Relaxed surfaces of Si3C2S2 (P-4m2)

Miller indices refer to the conventional cell with roughly a = 3.2 Å, c = 20.0 Å. A slab's termination, or an adsorbate's site, needn't be the most stable one. Unless it was free, the lattice is the bulk crystal's, which may come from another functional.

A (001) slab (4 C, 4 S and 6 Si atoms), relaxed in r2SCAN+D4 with the first 7 atoms held:
14
Lattice="3.1858 0 0 0 3.1858 0 0 0 30.7205" pbc="T T F"
S 1.593 0 12.599
Si 0 0 13.98
C 0 1.593 15.051
Si 1.593 1.593 16.112
C 1.593 0 17.17
Si 0 0 18.23
C 0 1.593 19.289
S 1.593 0 6.86
Si 1.593 1.593 8.245
S 0 1.593 9.63
Si 1.593 1.593 20.348
C 1.593 0 21.409
Si 0 0 22.479
S 0 1.593 23.861

A (112) slab (20 C, 20 S and 30 Si atoms), relaxed in r2SCAN+D4 with the first 24 atoms held:
70
Lattice="4.5054 0 0 0 20.4711 0 0 0 24.3804" pbc="T T F"
C 3.379 15.635 10.392
Si 0 0.579 10.459
S 3.379 7.149 10.787
Si 2.253 2.658 10.928
C 1.126 17.702 10.858
Si 0 14.342 11.255
C 3.379 19.77 11.325
S 1.126 9.851 11.396
Si 2.253 16.422 11.724
C 1.126 1.366 11.791
S 3.379 12.747 12.05
Si 0 8.252 12.19
Si 0 18.488 12.19
S 3.379 3.758 12.331
C 1.126 15.139 12.589
Si 2.253 0.083 12.656
S 1.126 6.653 12.984
Si 0 2.162 13.125
C 3.379 17.206 13.056
Si 2.253 13.847 13.452
C 1.126 19.274 13.522
S 3.379 9.356 13.594
Si 0 15.926 13.921
C 3.379 0.87 13.989
S 0.451 10.397 5.879
Si 4.151 15.89 6.958
S 3.262 13.994 7.344
C 4.068 0.596 7.384
S 3.149 4.267 7.407
Si 2.18 17.562 7.506
C 0.525 1.552 7.59
Si 0.162 9.566 7.604
Si 0.215 19.378 7.936
C 1.077 16.189 8.241
Si 2.295 1.001 8.261
S 1.174 7.829 8.316
Si 4.299 3.034 8.536
C 3.425 18.242 8.761
S 3.294 10.421 8.985
Si 2.21 14.871 9.001
C 1.25 20.182 9.264
Si 4.496 16.932 9.591
C 3.32 1.845 9.665
S 1.164 4.159 9.818
S 1.073 13.252 9.763
Si 2.264 8.771 9.907
Si 2.302 18.961 10.084
Si 2.302 18.015 14.296
Si 2.264 7.733 14.473
S 1.073 3.253 14.617
S 1.164 12.345 14.562
C 3.32 14.66 14.716
Si 4.496 20.044 14.79
C 1.25 16.793 15.116
Si 2.21 1.634 15.38
S 3.294 6.084 15.395
C 3.425 18.734 15.619
Si 4.299 13.471 15.844
C 1.077 0.315 16.14
S 1.174 8.676 16.064
Si 2.295 15.504 16.119
Si 0.215 17.598 16.445
Si 0.162 6.939 16.777
C 0.525 14.953 16.79
Si 2.18 19.414 16.875
S 3.262 2.511 17.036
S 3.149 12.238 16.974
C 4.068 15.909 16.997
Si 4.151 0.615 17.423
S 0.451 6.108 18.501

A (118) slab (28 C, 28 S and 42 Si atoms), relaxed in r2SCAN+D4 with the first 36 atoms held:
98
Lattice="4.5054 0 0 0 26.8987 0 0 0 25.3012" pbc="T T F"
Si 2.253 7.412 10.458
S 3.379 9.195 10.55
Si 0 20.862 10.458
C 3.379 19.32 10.584
Si 0 17.78 10.711
C 3.379 16.238 10.837
S 3.379 12.908 10.866
Si 0 14.688 10.956
Si 2.253 25.526 11.633
S 1.126 0.407 11.722
C 1.126 23.976 11.752
Si 2.253 22.434 11.877
S 1.126 4.12 12.039
C 1.126 20.894 12.004
Si 0 5.903 12.13
Si 2.253 19.353 12.13
S 1.126 7.686 12.222
C 1.126 17.811 12.257
Si 2.253 16.271 12.384
S 1.126 11.399 12.539
C 1.126 14.729 12.509
Si 2.253 13.179 12.628
Si 0 24.017 13.305
C 3.379 22.467 13.424
S 3.379 25.797 13.394
Si 0 20.925 13.549
S 3.379 2.611 13.711
C 3.379 19.385 13.677
Si 2.253 4.394 13.803
Si 0 17.843 13.803
S 3.379 6.177 13.895
C 3.379 16.302 13.929
Si 0 14.762 14.056
S 3.379 9.89 14.211
C 3.379 13.219 14.181
Si 0 11.67 14.3
S 2.566 12.628 6.095
S 1.1 1.463 6.159
S 3.458 9.242 6.867
C 3.474 25.195 7.046
Si 2.371 11.041 7.195
Si 4.327 26.832 7.196
S 3.303 15.929 7.377
C 3.443 22.144 7.365
Si 4.321 23.701 7.4
C 3.448 19.118 7.595
Si 4.313 20.669 7.696
Si 2.379 1.05 7.909
Si 4.358 17.659 7.866
Si 2.269 25.264 8.503
C 1.131 26.724 8.545
S 1.175 7.372 8.585
Si 0.012 9.142 8.744
C 1.17 23.741 8.679
Si 2.269 22.245 8.772
S 1.045 11.027 8.852
C 1.18 20.713 8.931
Si 2.271 19.198 9.017
S 1.088 14.392 9.158
C 1.167 17.642 9.164
Si 2.27 16.119 9.281
S 3.401 2.017 9.605
Si 4.486 0.123 9.953
C 3.37 25.446 10.111
Si 4.502 23.917 10.229
S 3.408 5.658 10.314
C 3.376 22.37 10.361
Si 2.304 22.519 15.013
C 1.191 20.977 15.135
S 1.111 24.253 15.113
C 1.171 17.927 15.205
Si 2.311 19.435 15.191
S 1.048 0.793 15.426
Si 2.22 16.423 15.382
Si 0.016 2.677 15.524
C 1.066 14.945 15.641
S 1.165 4.467 15.66
Si 2.212 13.366 15.774
C 1.15 11.812 15.852
Si 2.248 10.246 16.074
S 1.271 8.362 16.321
C 3.589 19.442 16.704
Si 0.112 20.973 16.703
Si 0.211 17.873 16.792
S 3.379 22.683 16.89
Si 4.155 15.042 16.961
C 3.183 16.701 16.997
Si 2.388 0.79 17.074
Si 4.277 11.944 17.095
C 3.379 13.497 17.187
S 3.451 2.609 17.389
C 3.446 10.452 17.431
Si 4.307 8.897 17.792
C 1.957 17.359 17.799
Si 2.373 19.081 18.038
S 2.615 26.098 18.158
S 1.1 20.635 18.666
S 3.972 7.705 19.288

A (101) slab (32 C, 32 S and 48 Si atoms), relaxed in r2SCAN+D4 with the first 44 atoms held:
112
Lattice="6.3715 0 0 0 20.2217 0 0 0 26.3039" pbc="T T F"
C 1.593 16.079 10.86
C 4.779 16.079 10.86
S 0 7.739 11.143
S 3.186 7.739 11.143
Si 1.593 9.107 11.361
Si 4.779 9.107 11.361
Si 0 19.218 11.361
Si 3.186 19.218 11.361
C 1.593 0.043 11.528
C 4.779 0.043 11.528
Si 0 3.193 12.03
Si 3.186 3.193 12.03
S 0 13.406 12.047
S 3.186 13.406 12.047
S 1.593 4.557 12.248
S 4.779 4.557 12.248
Si 1.593 16.875 12.6
Si 4.779 16.875 12.6
C 0 17.921 12.767
C 3.186 17.921 12.767
S 1.593 10.224 13.152
S 4.779 10.224 13.152
Si 1.593 0.837 13.267
Si 4.779 0.837 13.267
C 0 1.885 13.435
C 3.186 1.885 13.435
Si 0 14.519 13.837
Si 3.186 14.519 13.837
C 1.593 15.577 14.006
C 4.779 15.577 14.006
S 0 7.237 14.289
S 3.186 7.237 14.289
Si 1.593 8.605 14.507
Si 4.779 8.605 14.507
Si 0 18.716 14.507
Si 3.186 18.716 14.507
C 1.593 19.762 14.674
C 4.779 19.762 14.674
Si 0 2.691 15.176
Si 3.186 2.691 15.176
S 0 12.904 15.193
S 3.186 12.904 15.193
S 1.593 4.055 15.394
S 4.779 4.055 15.394
S 1.593 11.581 6.673
Si 1.593 1.95 7.344
Si 4.779 1.95 7.344
C 0 2.719 7.288
C 3.186 2.719 7.288
S 0.074 8.493 7.467
S 3.112 8.493 7.467
Si 0 15.809 7.838
Si 3.185 15.809 7.838
C 1.593 16.646 7.78
C 4.779 16.645 7.778
Si 1.593 10.051 7.921
Si 4.779 9.279 8.297
C 1.593 0.403 8.376
C 4.779 0.403 8.376
Si 0 19.683 8.432
Si 3.186 19.683 8.432
Si 0.001 3.743 8.815
Si 3.185 3.743 8.815
S 0.008 13.931 8.791
S 3.178 13.931 8.791
S 1.593 5.138 8.899
S 4.779 5.137 8.898
Si 1.593 17.363 9.487
Si 4.779 17.363 9.486
C 0 18.375 9.704
C 3.186 18.375 9.704
S 4.779 10.661 9.833
S 1.593 10.708 9.974
Si 1.593 1.358 10.168
Si 4.779 1.358 10.168
C 0 2.432 10.288
C 3.186 2.432 10.288
Si 3.187 15.019 10.671
Si 6.37 15.019 10.671
Si 4.779 16.423 15.732
Si 1.593 16.462 15.701
C 3.193 17.475 15.903
C 6.364 17.475 15.903
Si 1.593 0.331 16.305
Si 4.779 0.332 16.303
S 4.779 9.728 16.287
S 1.593 9.636 16.421
C 0 1.354 16.477
C 3.185 1.354 16.477
Si 0.062 14.046 17.002
Si 3.124 14.046 17.002
C 1.593 15.132 17.052
C 4.779 14.985 17.183
Si 1.593 7.87 17.499
Si 3.188 18.431 17.723
Si 6.369 18.431 17.723
C 1.593 19.439 17.737
C 4.779 19.447 17.742
S 3.264 6.877 18.048
S 6.293 6.877 18.048
Si 4.779 8.515 18.071
Si 3.188 1.285 18.346
Si 6.369 1.285 18.346
Si 1.593 16.255 18.539
S 0.527 12.685 18.612
S 2.659 12.685 18.612
Si 4.779 16.23 18.578
C 3.188 16.981 18.865
C 6.369 16.981 18.865
S 1.593 2.209 19.411
S 4.779 2.22 19.407
S 4.779 9.678 19.655
